Relaxed structures: V4Pd

In V4Pd, every V atom was replaced by Cr, Mn, Mo or W. Each began in the structure of V4Pd, and the atoms and the lattice relaxed within its symmetry.

V4Pd (Fmmm), relaxed in vdW-DF3-opt2 (Quantum ESPRESSO):
{"group": "Fmmm", "cell": {"a": 3.079, "b": 4.272, "c": 20.484}, "sites": [["Pd", "4a", 0, 0, 0], ["V", "8i", 0, 0, 0.2001], ["V", "8i", 0, 0, 0.3954]]}

V4Pd (Fmmm), relaxed in HSE03 (our DFT code):
{"group": "Fmmm", "cell": {"a": 3.122, "b": 4.338, "c": 19.882}, "sites": [["Pd", "4a", 0, 0, 0], ["V", "8i", 0, 0, 0.2001], ["V", "8i", 0, 0, 0.3933]]}

Cr4Pd (Fmmm), unstable to distortion according to a learned potential, relaxed in r2SCAN (our DFT code):
{"group": "Fmmm", "cell": {"a": 2.893, "b": 4.138, "c": 20.273}, "sites": [["Cr", "8i", 0, 0, 0.2011], ["Cr", "8i", 0, 0, 0.3922], ["Pd", "4a", 0, 0, 0]]}

Cr4Pd (Fmmm), unstable to distortion according to a learned potential, relaxed in HSE03 (our DFT code):
{"group": "Fmmm", "cell": {"a": 2.874, "b": 4.133, "c": 20.202}, "sites": [["Cr", "8i", 0, 0, 0.2005], ["Cr", "8i", 0, 0, 0.3914], ["Pd", "4a", 0, 0, 0]]}

Mo4Pd (Fmmm), unstable to distortion according to a learned potential, relaxed in r2SCAN (our DFT code):
{"group": "Fmmm", "cell": {"a": 3.207, "b": 4.348, "c": 22.131}, "sites": [["Mo", "8i", 0, 0, 0.1992], ["Mo", "8i", 0, 0, 0.4006], ["Pd", "4a", 0, 0, 0]]}

Mo4Pd (Fmmm), unstable to distortion according to a learned potential, relaxed in HSE03 (our DFT code):
{"group": "Fmmm", "cell": {"a": 3.187, "b": 4.343, "c": 22.026}, "sites": [["Mo", "8i", 0, 0, 0.1992], ["Mo", "8i", 0, 0, 0.4002], ["Pd", "4a", 0, 0, 0]]}

W4Pd (Fmmm), unstable to distortion according to a learned potential, relaxed in vdW-DF3-opt2 (Quantum ESPRESSO):
{"group": "Fmmm", "cell": {"a": 3.217, "b": 4.388, "c": 22.187}, "sites": [["Pd", "4a", 0, 0, 0], ["W", "8i", 0, 0, 0.1992], ["W", "8i", 0, 0, 0.4009]]}

W4Pd (Fmmm), unstable to distortion according to a learned potential, relaxed in r2SCAN (our DFT code):
{"group": "Fmmm", "cell": {"a": 3.211, "b": 4.395, "c": 22.171}, "sites": [["Pd", "4a", 0, 0, 0], ["W", "8i", 0, 0, 0.1992], ["W", "8i", 0, 0, 0.401]]}

W4Pd (Fmmm), unstable to distortion according to a learned potential, relaxed in HSE06 (our DFT code):
{"group": "Fmmm", "cell": {"a": 3.21, "b": 4.386, "c": 22.089}, "sites": [["Pd", "4a", 0, 0, 0], ["W", "8i", 0, 0, 0.1991], ["W", "8i", 0, 0, 0.4011]]}

W4Pd (Fmmm), unstable to distortion according to a learned potential, relaxed in HSE03 (our DFT code):
{"group": "Fmmm", "cell": {"a": 3.211, "b": 4.386, "c": 22.11}, "sites": [["Pd", "4a", 0, 0, 0], ["W", "8i", 0, 0, 0.1991], ["W", "8i", 0, 0, 0.401]]}

Cr4Pd (Fmmm), held on the lattice of V4Pd, relaxed in PBEsol (our DFT code):
{"group": "Fmmm", "cell": {"a": 3.062, "b": 4.244, "c": 20.427}, "sites": [["Cr", "8i", 0, 0, 0.2008], ["Cr", "8i", 0, 0, 0.3916], ["Pd", "4a", 0, 0, 0]]}

Cr4Pd (Fmmm), held on the lattice of V4Pd, relaxed in r2SCAN (our DFT code):
{"group": "Fmmm", "cell": {"a": 3.098, "b": 4.278, "c": 20.47}, "sites": [["Cr", "8i", 0, 0, 0.2003], ["Cr", "8i", 0, 0, 0.3914], ["Pd", "4a", 0, 0, 0]]}

Cr4Pd (Fmmm), held on the lattice of V4Pd, relaxed in HSE03 (our DFT code):
{"group": "Fmmm", "cell": {"a": 3.122, "b": 4.34, "c": 19.879}, "sites": [["Cr", "8i", 0, 0, 0.1984], ["Cr", "8i", 0, 0, 0.3897], ["Pd", "4a", 0, 0, 0]]}
